Relaxed structures from a DFT study of these cases:
- a Si dangling bond (backed by three Si, a model of the Pb1 centre) with N in place of the Si near the interface of Si4O5N2 on Si(001)
- a Si dangling bond (backed by three Si, a model of the Pb1 centre) near the interface of Si4O5N2 on Si(001)

They can include metastable forms and reference structures, such as a clean host or a free molecule. Learned potentials proposed many of the starting structures, and made any amorphous part.

A periodic cell (H5N23O54Si153, charge +2), relaxed in r2SCAN:
235
Lattice="11.5491 0 0 0 11.5491 0 -0.5436 -0.5228 28.8671" pbc="T T T"
Si 5.581 7.417 0.031
O 11.028 7.351 0.179
O 0.447 11.25 0.312
O 3.372 11.238 0.381
Si 9.324 3.865 0.537
Si 10.352 11.402 0.504
Si 5.019 11.269 0.631
Si 2.177 3.669 0.693
O 4.894 6.189 0.744
Si 5.155 3.324 0.849
Si 9.626 7.508 1.075
Si 1.895 11.176 1.124
O 6.417 8.203 1.158
N 2.066 7.428 1.619
Si 9.608 1.791 1.783
Si 9.655 9.607 2.033
Si 5.508 1.482 2.135
Si 5.389 5.28 2.087
Si 1.81 5.825 2.06
Si 5.808 9.514 2.056
Si 1.854 1.767 2.215
Si 9.423 5.524 2.211
Si 1.869 8.976 2.231
Si 7.623 1.7 3.237
Si 11.386 1.813 3.403
Si 11.427 5.532 3.445
Si 7.407 5.597 3.373
Si 7.707 9.61 3.417
Si 3.876 9.298 3.476
Si 11.479 9.4 3.509
Si 3.705 1.638 3.613
Si 3.638 5.49 3.586
Si 7.51 3.632 4.698
Si 7.534 7.57 4.709
Si 11.396 3.657 4.845
Si 11.358 7.46 4.827
Si 11.433 11.393 4.761
Si 7.618 11.46 4.803
Si 3.688 3.581 4.924
Si 3.713 7.438 4.888
Si 3.714 11.23 4.855
Si 9.429 3.663 6.139
Si 1.75 3.62 6.24
Si 5.664 3.63 6.187
Si 1.748 7.492 6.187
Si 5.679 7.52 6.182
Si 9.429 7.494 6.154
Si 1.771 11.335 6.166
Si 5.67 11.352 6.154
Si 9.526 11.39 6.159
Si 5.622 1.705 7.539
Si 9.476 1.745 7.534
Si 5.646 5.577 7.531
Si 9.431 5.579 7.531
Si 1.727 9.429 7.523
Si 5.626 9.446 7.535
Si 9.454 9.446 7.502
Si 1.774 1.688 7.559
Si 1.757 5.575 7.565
Si -0.151 1.71 8.907
Si 3.701 1.71 8.9
Si 7.547 1.699 8.894
Si 3.709 5.596 8.905
Si 7.544 5.59 8.93
Si 11.37 5.589 8.912
Si 11.372 9.45 8.888
Si 3.664 9.457 8.862
Si 7.55 9.455 8.898
Si 3.69 3.637 10.24
Si 7.514 3.629 10.236
Si 3.666 7.558 10.242
Si -0.156 3.636 10.251
Si -0.167 7.548 10.252
Si 7.528 7.543 10.259
Si -0.168 11.349 10.294
Si 3.669 11.346 10.271
Si 7.524 11.355 10.302
Si 1.777 3.621 11.616
Si 5.605 3.648 11.611
Si 9.448 3.595 11.573
Si 1.752 7.53 11.642
Si 5.588 7.626 11.601
Si 9.468 7.573 11.607
Si 1.768 -0.202 11.673
Si 5.571 -0.192 11.654
Si 9.46 -0.191 11.662
Si 9.475 5.571 12.805
Si 5.531 5.659 12.832
Si 1.749 5.555 12.941
Si 1.745 1.725 13.044
Si 5.561 1.731 13.006
Si 9.439 1.725 13.032
Si 1.802 9.433 13.068
Si 5.615 9.493 13.101
Si 9.444 9.462 13.057
Si 7.518 5.74 14.025
Si -0.222 5.408 14.231
Si 3.687 5.643 14.297
Si -0.189 1.683 14.428
Si 7.482 1.698 14.373
Si 3.671 1.787 14.429
Si -0.158 9.393 14.39
Si 3.71 9.436 14.519
Si 7.555 9.598 14.507
Si 7.32 3.833 15.277
Si -0.139 7.334 15.515
Si 7.523 7.517 15.573
Si 3.601 3.782 15.74
Si -0.192 -0.26 15.8
Si 3.728 -0.123 15.811
Si -0.275 3.59 15.82
Si 3.724 7.449 15.86
Si 7.613 -0.038 16.052
Si 9.055 3.837 16.753
Si 5.615 4.425 16.793
Si 9.475 7.058 16.776
Si 5.77 6.779 16.94
Si 1.671 6.858 16.921
Si 1.738 0.164 17.017
H 1.718 1.663 17.009
Si 1.69 4.353 17.058
Si 5.568 -0.058 17.317
N 9.269 5.405 17.419
Si 9.673 -0.053 17.476
O 8.289 2.737 17.774
O 1.352 7.818 18.221
O 5.341 10.096 18.212
O 6.032 3.938 18.339
N 5.638 1.327 18.433
N 9.743 7.619 18.413
O 10.229 1.11 18.524
O 1.952 3.704 18.549
O 6.266 6.966 18.499
O 9.458 10.222 18.457
Si 6.889 2.582 18.609
Si 9.667 5.994 18.957
Si 1.825 -0.058 19.356
Si 9.365 8.926 19.421
O 11.093 5.428 19.478
N 3.539 -0.111 19.619
O 3.388 8.655 19.562
Si 4.401 9.928 19.554
Si 1.779 8.362 19.679
Si 4.521 1.311 19.795
Si 7.106 7.063 19.885
Si 10.846 1.318 20.034
N 1.024 1.48 19.95
Si 1.899 3.034 20.03
N 7.776 8.661 20.017
N 1.156 9.982 20.031
O 7.393 2.312 20.114
N 8.451 5.927 20.138
N 3.465 2.525 20.563
O 1.319 7.098 20.681
O 7.536 -0.307 20.815
Si 0.414 5.694 20.827
O 10.35 9.016 20.763
O 5.384 9.696 20.817
O 10.573 -0.013 20.902
O 10.128 2.498 20.897
H 6.113 6.844 20.939
O 1.3 4.29 20.979
Si 6.988 9.742 21.066
Si 7.03 1.182 21.243
Si -0.124 10.192 21.162
N 5.349 1.161 21.351
Si 8.98 5.644 21.74
H 2.883 0.545 22.105
Si 3.863 1.634 22.071
N 10.717 5.868 22.052
O 8.595 4.157 22.237
Si 9.231 2.676 22.261
O 7.984 1.646 22.465
O 8.076 6.683 22.607
O 7.275 9.268 22.61
O 0.548 10.393 22.641
Si 7.203 7.822 23.325
O 5.619 7.411 23.416
O 3.932 2.094 23.642
O 10.146 2.494 23.575
H 1.314 4.887 23.728
Si 10.923 6.197 23.73
O 10.721 7.787 24.056
Si 1 10.925 24.125
N 0.847 5.551 24.333
O 2.499 -0.02 24.383
O 3.2 8.116 24.36
O 9.625 5.572 24.532
O 0.036 0.58 24.585
Si 4.689 7.593 24.716
H 7.181 4.235 24.807
Si 3.568 1.093 24.907
Si 10.511 1.719 24.935
N 7.799 7.807 24.948
N 0.844 9.518 25.087
Si 10.871 8.806 25.311
O 4.908 0.331 25.419
N 7.089 5.072 25.369
Si 8.39 6.193 25.372
O 9.759 9.969 25.41
O 4.594 6.168 25.549
Si 2.154 8.56 25.547
O 9.248 1.002 25.667
N 5.362 8.719 25.827
O -0.445 2.825 25.948
Si 1.341 5.63 25.984
Si 7.045 8.935 26.029
N 7.281 10.647 26.027
O 3.055 2.016 26.143
Si 8.921 -0.469 26.253
Si 5.682 5.23 26.277
O 1.802 7.154 26.284
O 2.471 4.541 26.407
Si 5.932 -0.001 26.642
O 2.913 9.532 26.588
O 10.866 7.976 26.701
N 5.074 3.781 26.891
Si 3.365 3.346 27.037
N -0.011 5.309 27.003
N 8.861 6.268 27.007
Si 4.381 9.223 27.13
O 6.473 1.382 27.303
Si -0.402 3.664 27.319
Si 10.496 6.584 27.445
O 7.427 8.498 27.565
O 6.173 6.234 27.754
O 9.264 10.999 27.844
N 5.1 10.601 27.866
Si 6.059 2.802 27.988
Si 7.769 6.994 28.07
O 4.128 7.949 28.139
O 9.803 3.592 28.181
O 0.678 2.933 28.262
O 7.382 3.529 28.557
N 3.159 3.04 28.749

A periodic cell (H5N23O54Si153), relaxed in HSE06:
235
Lattice="11.5491 0 0 0 11.5491 0 -0.5436 -0.5228 28.8671" pbc="T T T"
O 10.971 7.318 0.151
O 0.402 11.294 0.327
O 3.323 11.337 0.342
Si 10.308 11.385 0.512
Si 9.315 3.818 0.567
Si 2.222 3.692 0.665
O 4.728 6.076 0.652
Si 4.955 11.261 0.671
Si 5.176 3.332 0.83
Si 4.174 7.583 0.81
Si 9.528 7.434 1
Si 1.865 11.24 1.115
N 2.53 7.551 1.44
Si 9.593 1.772 1.813
O 5.324 8.078 1.855
Si 5.388 5.314 2.013
Si 1.994 5.866 2.004
Si 9.597 9.547 1.972
Si 5.5 1.5 2.135
Si 1.858 1.82 2.206
Si 9.439 5.508 2.22
Si 1.973 9.111 2.221
Si 5.524 9.65 2.317
Si 7.607 1.717 3.25
Si 7.398 5.628 3.344
Si 11.395 1.853 3.397
Si -0.038 5.641 3.361
Si 11.473 9.362 3.418
Si 7.637 9.608 3.368
Si 3.703 1.726 3.624
Si 3.69 5.567 3.609
Si 3.684 9.553 3.756
Si 7.511 3.67 4.685
Si 7.519 7.591 4.697
Si 11.446 11.397 4.702
Si 11.451 3.742 4.788
Si 11.383 7.498 4.826
Si 7.6 11.459 4.782
Si 3.717 3.658 4.941
Si 3.738 7.526 4.931
Si 3.642 11.451 5.039
Si 9.46 3.73 6.088
Si 9.427 7.529 6.128
Si 9.53 11.406 6.116
Si 1.761 3.681 6.239
Si 5.682 3.667 6.204
Si 1.758 7.532 6.206
Si 5.684 7.557 6.207
Si 1.682 11.431 6.249
Si 5.677 11.412 6.192
Si 9.501 1.787 7.483
Si 9.446 5.622 7.52
Si 1.727 9.477 7.538
Si 9.467 9.48 7.49
Si 1.735 1.777 7.606
Si 5.654 1.754 7.568
Si 1.765 5.622 7.583
Si 5.675 5.616 7.551
Si 5.647 9.489 7.553
Si 3.703 1.75 8.899
Si 7.584 1.75 8.891
Si 11.37 1.777 8.935
Si 3.721 5.628 8.912
Si 7.563 5.623 8.936
Si 11.37 5.628 8.919
Si 3.671 9.497 8.864
Si 7.569 9.498 8.901
Si 11.371 9.486 8.896
Si 3.703 3.67 10.247
Si 7.55 3.666 10.246
Si 3.678 7.596 10.244
Si -0.165 -0.158 10.299
Si 3.678 -0.165 10.273
Si 7.556 -0.15 10.302
Si -0.164 3.69 10.28
Si -0.16 7.586 10.262
Si 7.555 7.582 10.263
Si 5.589 -0.155 11.643
Si 9.451 3.64 11.606
Si 1.785 3.655 11.62
Si 5.623 3.675 11.604
Si 1.762 7.561 11.642
Si 9.478 7.608 11.62
Si 5.604 7.66 11.593
Si 1.776 -0.168 11.673
Si 9.474 -0.152 11.678
Si 9.493 5.613 12.828
Si 5.554 5.689 12.822
Si 1.766 5.586 12.947
Si 1.756 1.757 13.05
Si 5.578 1.758 13.004
Si 9.455 1.763 13.05
Si 1.811 9.463 13.068
Si 5.632 9.526 13.094
Si 9.459 9.495 13.069
Si 7.525 5.774 14.024
Si -0.203 5.441 14.238
Si 3.71 5.667 14.287
Si -0.174 1.716 14.435
Si 7.49 1.725 14.374
Si 3.686 1.812 14.424
Si -0.144 9.421 14.396
Si 3.724 9.459 14.51
Si 7.564 9.626 14.509
Si 7.337 3.863 15.273
Si -0.123 7.361 15.527
Si 7.535 7.542 15.574
Si 3.62 3.809 15.732
Si -0.184 -0.229 15.803
Si 3.735 -0.101 15.804
Si -0.26 3.622 15.827
Si 3.747 7.465 15.85
Si 7.617 -0.011 16.053
Si 9.065 3.862 16.746
Si 5.63 4.447 16.784
Si 9.482 7.073 16.773
Si 5.79 6.797 16.94
Si 1.699 6.873 16.912
Si 1.748 0.193 17.012
H 1.736 1.693 17.003
Si 1.711 4.371 17.054
Si 5.568 -0.037 17.312
N 9.277 5.426 17.424
Si 9.675 -0.032 17.473
O 8.291 2.754 17.759
O 1.399 7.829 18.221
O 5.348 10.123 18.215
O 6.038 3.948 18.329
N 5.634 1.35 18.422
N 9.739 7.637 18.408
O 9.457 10.236 18.445
O 10.231 1.119 18.535
O 1.979 3.716 18.544
O 6.288 6.981 18.499
Si 6.893 2.594 18.593
Si 9.673 6.017 18.959
Si 1.835 -0.042 19.35
Si 9.368 8.946 19.414
O 11.103 5.458 19.473
N 3.548 -0.093 19.611
O 3.41 8.677 19.577
Si 4.417 9.953 19.56
Si 1.804 8.376 19.679
Si 4.527 1.331 19.788
N 1.034 1.497 19.941
Si 7.123 7.08 19.888
Si 10.858 1.325 20.038
Si 1.912 3.049 20.025
N 7.786 8.68 20.023
N 1.178 9.994 20.03
O 7.402 2.301 20.091
N 8.467 5.947 20.146
N 3.468 2.528 20.575
O 1.338 7.112 20.676
O 10.367 9.031 20.74
O 7.549 -0.305 20.849
Si 0.423 5.715 20.82
O 5.4 9.719 20.819
O 10.602 -0.01 20.897
O 10.139 2.486 20.919
H 6.12 6.86 20.934
O 1.311 4.312 20.961
Si 7 9.743 21.093
Si 7.035 1.189 21.233
Si -0.106 10.193 21.161
N 5.356 1.17 21.331
Si 8.994 5.664 21.753
N 10.734 5.888 22.043
H 2.893 0.514 22.082
Si 3.871 1.604 22.072
O 8.629 4.165 22.229
Si 9.238 2.676 22.279
O 7.966 1.677 22.457
O 8.057 6.685 22.602
O 7.285 9.253 22.622
O 0.538 10.372 22.647
O 5.602 7.453 23.441
Si 7.192 7.815 23.364
O 3.964 2.017 23.646
O 10.126 2.441 23.597
H 1.437 5.047 23.684
Si 10.935 6.194 23.732
O 10.715 7.782 24.037
Si 0.978 10.887 24.146
N 0.847 5.536 24.342
O 2.471 -0.044 24.358
H 7.057 4.374 24.403
O 3.197 8.045 24.385
O 9.637 5.559 24.491
O -0.003 0.525 24.613
Si 4.673 7.482 24.767
Si 3.559 1.032 24.919
Si 10.451 1.649 24.963
N 7.777 7.749 24.975
N 0.839 9.471 25.094
N 7.108 4.951 25.229
Si 8.368 6.098 25.349
Si 10.859 8.765 25.32
O 4.598 5.985 25.413
O 9.742 9.914 25.441
O 4.858 0.232 25.465
O 9.17 0.908 25.632
Si 2.157 8.512 25.563
O 11.007 2.741 26.005
Si 1.347 5.585 25.997
N 5.305 8.527 25.983
O 3.016 1.976 26.113
Si 6.991 8.799 26.122
N 7.221 10.519 26.074
Si 5.734 5.134 26.228
O 1.812 7.107 26.314
Si 8.855 10.999 26.267
O 2.471 4.492 26.404
O 2.913 9.482 26.595
Si 5.873 -0.124 26.697
O 10.865 7.907 26.682
N 5.098 3.654 26.811
Si 3.394 3.296 27.008
N -0.017 5.262 26.991
N 8.856 6.164 26.972
O 6.42 1.255 27.349
Si -0.408 3.624 27.343
Si 4.314 9.082 27.27
Si 10.455 6.523 27.419
O 6.266 6.006 27.516
O 7.422 8.357 27.627
N 5.071 10.485 27.934
O 9.218 10.984 27.853
Si 6.061 2.729 27.953
Si 7.623 6.773 27.998
O 0.711 2.919 28.252
O 9.857 3.59 28.283
O 3.886 7.976 28.378
O 7.423 3.386 28.514
N 3.185 2.986 28.714

A periodic cell (H5N23O54Si153, charge +2), relaxed in HSE06:
235
Lattice="11.5491 0 0 0 11.5491 0 -0.5436 -0.5228 28.8671" pbc="T T T"
Si 5.598 7.416 0.04
O 11.028 7.335 0.174
O 0.451 11.23 0.357
O 3.369 11.222 0.403
Si 9.327 3.848 0.539
Si 10.354 11.392 0.529
Si 5.017 11.263 0.634
Si 2.184 3.671 0.699
Si 5.145 3.327 0.85
O 4.912 6.194 0.759
Si 9.63 7.498 1.069
O 6.428 8.204 1.167
Si 1.904 11.188 1.151
N 2.071 7.427 1.671
Si 9.613 1.785 1.797
Si 9.657 9.594 2.041
Si 5.505 1.483 2.134
Si 5.394 5.277 2.094
Si 1.804 5.821 2.088
Si 5.819 9.515 2.057
Si 1.859 1.778 2.233
Si 9.424 5.515 2.207
Si 1.853 8.968 2.273
Si 7.622 1.698 3.239
Si 11.386 1.815 3.415
Si 7.413 5.591 3.38
Si 7.713 9.606 3.425
Si 11.417 5.532 3.461
Si 3.902 9.303 3.494
Si 11.464 9.397 3.534
Si 3.713 1.643 3.621
Si 3.654 5.496 3.604
Si 7.511 3.627 4.701
Si 7.534 7.566 4.71
Si 11.348 7.455 4.843
Si 11.43 11.398 4.77
Si 7.617 11.46 4.805
Si 3.685 3.582 4.936
Si 11.395 3.656 4.857
Si 3.702 7.442 4.897
Si 3.707 11.237 4.862
Si 9.425 3.661 6.146
Si 1.747 3.622 6.25
Si 5.667 3.634 6.191
Si 1.74 7.493 6.198
Si 5.685 7.526 6.185
Si 9.421 7.492 6.167
Si 1.766 11.336 6.174
Si 5.671 11.351 6.155
Si 9.522 11.391 6.164
Si 5.617 1.706 7.541
Si 9.473 1.744 7.539
Si 5.642 5.579 7.532
Si 9.427 5.577 7.537
Si 1.723 9.432 7.529
Si 9.45 9.448 7.507
Si 5.624 9.45 7.539
Si 1.772 1.688 7.565
Si 1.756 5.576 7.573
Si -0.154 1.711 8.911
Si 3.698 1.71 8.903
Si 7.543 1.699 8.895
Si 3.708 5.597 8.91
Si 7.54 5.594 8.934
Si 11.367 5.591 8.917
Si 3.66 9.459 8.863
Si 7.549 9.458 8.902
Si 11.368 9.452 8.892
Si 3.69 3.637 10.242
Si 7.51 3.629 10.236
Si 3.664 7.562 10.243
Si -0.157 3.637 10.253
Si 7.526 7.546 10.262
Si -0.169 7.551 10.254
Si -0.17 11.35 10.298
Si 3.667 11.346 10.273
Si 7.521 11.357 10.306
Si 1.776 3.623 11.615
Si 5.603 3.647 11.609
Si 9.445 3.597 11.57
Si 1.75 7.532 11.641
Si 5.585 7.631 11.599
Si 9.466 7.577 11.607
Si 1.767 -0.201 11.674
Si 5.569 -0.191 11.654
Si 9.459 -0.188 11.664
Si 9.477 5.574 12.801
Si 5.532 5.66 12.823
Si 1.75 5.557 12.939
Si 1.745 1.728 13.043
Si 5.561 1.731 13.005
Si 9.438 1.73 13.031
Si 1.8 9.434 13.067
Si 5.615 9.494 13.101
Si 9.443 9.465 13.059
Si 7.515 5.743 14.011
Si -0.221 5.412 14.224
Si 3.691 5.642 14.286
Si -0.189 1.69 14.421
Si 7.48 1.701 14.367
Si 3.671 1.789 14.423
Si -0.159 9.396 14.387
Si 3.709 9.434 14.514
Si 7.553 9.601 14.505
Si 7.324 3.839 15.267
Si -0.138 7.336 15.512
Si 7.526 7.513 15.561
Si 3.604 3.785 15.729
Si -0.195 -0.251 15.792
Si 3.725 -0.121 15.802
Si -0.277 3.598 15.812
Si 3.731 7.443 15.847
Si 7.61 -0.032 16.047
Si 9.054 3.843 16.743
Si 5.617 4.427 16.777
Si 9.472 7.053 16.765
Si 5.777 6.777 16.931
Si 1.681 6.853 16.905
Si 1.736 0.182 17.002
H 1.718 1.682 16.976
Si 1.693 4.354 17.043
Si 5.561 -0.05 17.309
N 9.272 5.406 17.418
Si 9.671 -0.046 17.467
O 8.281 2.735 17.753
O 1.381 7.808 18.212
O 5.335 10.109 18.206
O 6.028 3.934 18.32
N 5.631 1.334 18.421
N 9.73 7.623 18.398
O 9.457 10.223 18.438
O 10.225 1.107 18.525
O 1.95 3.71 18.535
O 6.278 6.971 18.486
Si 6.885 2.583 18.591
Si 9.665 6.004 18.952
Si 1.826 -0.048 19.34
Si 9.367 8.934 19.406
O 11.088 5.446 19.481
Si 4.401 9.942 19.548
N 3.538 -0.1 19.608
O 3.396 8.666 19.564
Si 1.791 8.365 19.666
Si 4.519 1.321 19.782
N 1.025 1.488 19.935
Si 7.113 7.077 19.873
Si 10.85 1.315 20.028
Si 1.896 3.043 20.015
N 7.78 8.675 20.011
N 1.166 9.986 20.012
O 7.392 2.308 20.093
N 8.455 5.943 20.137
N 3.46 2.53 20.553
O 1.325 7.107 20.673
O 10.362 9.022 20.738
O 7.534 -0.301 20.833
Si 0.418 5.708 20.82
O 5.387 9.71 20.807
O 10.592 -0.016 20.895
O 10.132 2.48 20.909
H 6.117 6.862 20.928
O 1.3 4.302 20.963
Si 6.987 9.748 21.063
Si -0.109 10.189 21.146
Si 7.025 1.192 21.23
N 5.345 1.175 21.333
Si 8.986 5.652 21.735
N 10.721 5.885 22.049
H 2.884 0.545 22.095
Si 3.86 1.637 22.056
O 8.618 4.162 22.225
Si 9.23 2.674 22.262
O 7.966 1.668 22.456
O 8.072 6.676 22.609
O 7.264 9.258 22.602
O 0.56 10.382 22.629
Si 7.195 7.817 23.317
O 5.613 7.405 23.415
O 3.937 2.086 23.63
O 10.122 2.479 23.591
H 1.321 4.906 23.71
Si 10.92 6.2 23.728
O 10.72 7.784 24.07
Si 1.001 10.918 24.113
N 0.837 5.541 24.33
O 2.493 -0.012 24.376
O 3.203 8.107 24.364
O 9.621 5.578 24.525
O 0.026 0.563 24.57
Si 4.692 7.59 24.718
H 7.185 4.233 24.817
Si 3.572 1.091 24.895
Si 10.509 1.701 24.94
N 7.787 7.806 24.942
N 0.849 9.512 25.081
Si 10.879 8.8 25.323
O 4.904 0.32 25.415
N 7.094 5.071 25.375
Si 8.388 6.199 25.363
O 9.758 9.95 25.444
Si 2.154 8.546 25.546
O 4.606 6.17 25.556
O 9.259 0.982 25.689
N 5.359 8.722 25.826
O -0.436 2.796 25.961
Si 1.334 5.616 25.977
Si 7.041 8.934 26.028
N 7.282 10.644 26.045
O 3.075 2.02 26.134
Si 5.689 5.232 26.282
O 1.8 7.139 26.275
Si 8.925 11.067 26.279
O 2.467 4.533 26.401
Si 5.922 -0.008 26.642
O 2.908 9.507 26.598
O 10.887 7.966 26.708
N 5.078 3.787 26.899
Si 3.37 3.348 27.031
N -0.018 5.295 26.995
N 8.864 6.277 26.997
Si 4.38 9.214 27.132
O 6.448 1.378 27.304
Si -0.409 3.651 27.321
Si 10.499 6.576 27.44
O 7.42 8.491 27.561
O 6.182 6.229 27.763
N 5.088 10.596 27.867
O 9.273 10.988 27.869
Si 6.051 2.796 27.991
Si 7.773 6.994 28.063
O 4.146 7.945 28.148
O 9.789 3.576 28.17
O 0.66 2.946 28.294
O 7.375 3.499 28.579
N 3.155 3.046 28.744

A periodic cell (H5N23O54Si153, charge +1, net moment 1 μB), relaxed in HSE06:
235
Lattice="11.5491 0 0 0 11.5491 0 -0.5436 -0.5228 28.8671" pbc="T T T"
Si 5.59 7.419 0.039
O 11.023 7.337 0.18
O 0.427 11.257 0.316
O 3.358 11.219 0.368
Si 10.339 11.404 0.525
Si 9.319 3.853 0.551
Si 4.998 11.261 0.634
Si 2.171 3.681 0.701
O 4.9 6.201 0.757
Si 5.138 3.335 0.859
Si 9.621 7.506 1.077
Si 1.883 11.168 1.121
O 6.425 8.213 1.154
N 2.042 7.434 1.646
Si 9.602 1.789 1.803
Si 9.647 9.604 2.042
Si 5.492 1.481 2.124
Si 5.378 5.282 2.099
Si 1.795 5.804 2.075
Si 5.792 9.517 2.053
Si 1.855 1.763 2.2
Si 9.41 5.521 2.215
Si 1.846 9.013 2.246
Si 7.608 1.699 3.24
Si 11.392 1.813 3.407
Si 7.395 5.598 3.387
Si 7.689 9.605 3.421
Si 11.408 5.541 3.463
Si 3.859 9.276 3.484
Si 11.458 9.394 3.531
Si 3.697 1.637 3.611
Si 3.623 5.509 3.598
Si 7.503 3.627 4.704
Si 7.53 7.568 4.722
Si 11.354 7.461 4.848
Si 3.707 11.229 4.85
Si 11.426 11.397 4.766
Si 7.608 11.459 4.804
Si 3.685 3.58 4.924
Si 11.395 3.655 4.851
Si 3.728 7.441 4.915
Si 9.423 3.661 6.142
Si 1.747 3.621 6.244
Si 5.654 3.628 6.192
Si 1.747 7.487 6.198
Si 5.678 7.511 6.204
Si 9.421 7.491 6.167
Si 1.766 11.333 6.168
Si 5.659 11.347 6.154
Si 9.519 11.39 6.161
Si 5.622 1.698 7.54
Si 9.473 1.742 7.537
Si 5.663 5.571 7.548
Si 9.434 5.576 7.54
Si 1.729 9.429 7.527
Si 5.638 9.446 7.546
Si 9.454 9.447 7.509
Si 1.774 1.684 7.56
Si 1.766 5.574 7.574
Si -0.151 1.711 8.909
Si 3.7 1.707 8.901
Si 7.542 1.697 8.897
Si 3.715 5.589 8.912
Si 7.548 5.58 8.943
Si 11.373 5.585 8.916
Si 11.373 9.45 8.891
Si 3.666 9.457 8.861
Si 7.552 9.457 8.907
Si 3.7 3.631 10.245
Si 7.528 3.62 10.245
Si 3.674 7.559 10.243
Si -0.148 3.634 10.257
Si -0.16 7.547 10.255
Si 7.542 7.541 10.266
Si -0.164 11.348 10.298
Si 3.673 11.343 10.273
Si 7.533 11.355 10.31
Si 1.784 3.62 11.617
Si 5.612 3.641 11.61
Si 9.454 3.592 11.578
Si 1.758 7.528 11.64
Si 5.595 7.627 11.597
Si 9.475 7.573 11.611
Si 1.773 -0.202 11.674
Si 5.575 -0.193 11.653
Si 9.466 -0.187 11.669
Si 9.492 5.57 12.806
Si 5.546 5.656 12.824
Si 1.762 5.554 12.942
Si 1.753 1.726 13.046
Si 5.57 1.726 13.007
Si 9.451 1.729 13.039
Si 1.808 9.432 13.067
Si 5.624 9.491 13.1
Si 9.454 9.462 13.06
Si 7.527 5.741 14.01
Si -0.21 5.412 14.227
Si 3.702 5.641 14.286
Si -0.18 1.689 14.426
Si 7.488 1.699 14.368
Si 3.679 1.788 14.423
Si -0.15 9.395 14.388
Si 3.717 9.433 14.512
Si 7.561 9.599 14.504
Si 7.334 3.837 15.269
Si -0.128 7.336 15.515
Si 7.534 7.511 15.56
Si 3.612 3.784 15.73
Si -0.187 -0.253 15.794
Si 3.733 -0.123 15.802
Si -0.267 3.598 15.818
Si 3.74 7.442 15.846
Si 7.616 -0.034 16.047
Si 9.063 3.843 16.743
Si 5.624 4.426 16.776
Si 9.48 7.054 16.763
Si 5.784 6.776 16.927
Si 1.691 6.852 16.905
Si 1.744 0.18 17.002
H 1.73 1.68 16.988
Si 1.7 4.355 17.042
Si 5.567 -0.051 17.308
N 9.279 5.407 17.421
Si 9.675 -0.048 17.462
O 8.289 2.738 17.76
O 1.389 7.805 18.218
O 5.34 10.11 18.211
O 6.033 3.935 18.323
N 5.636 1.334 18.424
N 9.737 7.625 18.401
O 9.463 10.226 18.443
O 10.231 1.107 18.523
O 1.956 3.715 18.54
O 6.282 6.972 18.486
Si 6.891 2.584 18.591
Si 9.67 6.006 18.951
Si 1.83 -0.048 19.338
Si 9.371 8.935 19.406
O 11.091 5.447 19.487
N 3.541 -0.1 19.614
O 3.4 8.668 19.572
Si 4.405 9.944 19.551
Si 1.794 8.365 19.67
Si 4.523 1.322 19.782
N 1.028 1.49 19.936
Si 7.117 7.078 19.87
Si 10.853 1.317 20.024
Si 1.9 3.045 20.017
N 7.784 8.676 20.012
N 1.169 9.986 20.015
O 7.395 2.308 20.095
N 8.458 5.945 20.137
N 3.463 2.53 20.556
O 1.327 7.109 20.679
O 10.363 9.025 20.741
O 7.537 -0.301 20.836
Si 0.419 5.709 20.825
O 5.39 9.711 20.811
O 10.595 -0.013 20.894
O 10.135 2.482 20.905
H 6.121 6.863 20.926
O 1.302 4.303 20.968
Si 6.99 9.747 21.064
Si -0.107 10.192 21.147
Si 7.027 1.193 21.231
N 5.348 1.177 21.336
Si 8.987 5.655 21.735
H 2.889 0.541 22.094
Si 3.862 1.636 22.056
N 10.721 5.887 22.053
O 8.62 4.163 22.221
Si 9.232 2.676 22.258
O 7.97 1.668 22.456
O 8.069 6.677 22.606
O 7.266 9.257 22.603
O 0.557 10.389 22.631
Si 7.191 7.815 23.318
O 5.609 7.406 23.411
O 3.932 2.09 23.629
O 10.126 2.48 23.585
H 1.305 4.893 23.718
Si 10.915 6.2 23.734
O 10.716 7.784 24.078
Si 0.995 10.923 24.118
N 0.831 5.54 24.333
O 2.485 -0.004 24.375
O 3.198 8.102 24.357
O 9.613 5.578 24.524
O 0.019 0.566 24.577
Si 4.688 7.588 24.717
Si 3.566 1.098 24.898
Si 10.499 1.704 24.942
H 7.201 4.215 24.855
N 7.782 7.806 24.941
N 0.844 9.513 25.08
Si 10.874 8.803 25.33
O 4.896 0.323 25.412
N 7.088 5.075 25.374
Si 8.383 6.2 25.369
O 9.754 9.953 25.449
Si 2.151 8.546 25.541
O 4.604 6.167 25.551
O 9.243 0.983 25.675
N 5.353 8.721 25.821
O -0.462 2.806 25.961
Si 1.33 5.617 25.981
Si 7.033 8.935 26.025
N 7.269 10.645 26.032
O 3.067 2.029 26.131
Si 5.685 5.232 26.288
O 1.793 7.142 26.27
Si 8.91 11.071 26.279
O 2.466 4.537 26.398
Si 5.912 -0.008 26.643
O 2.907 9.51 26.585
O 10.884 7.968 26.713
N 5.074 3.787 26.899
Si 3.365 3.352 27.042
N -0.022 5.298 26.998
N 8.861 6.281 27
Si 4.375 9.216 27.132
O 6.437 1.379 27.3
Si -0.413 3.652 27.329
Si 10.495 6.577 27.448
O 7.417 8.492 27.555
O 6.177 6.231 27.759
N 5.085 10.594 27.863
O 9.237 11.002 27.867
Si 6.044 2.796 28
Si 7.768 6.998 28.069
O 4.136 7.939 28.134
O 9.795 3.587 28.191
O 0.67 2.937 28.272
O 7.379 3.497 28.565
N 3.151 3.055 28.745
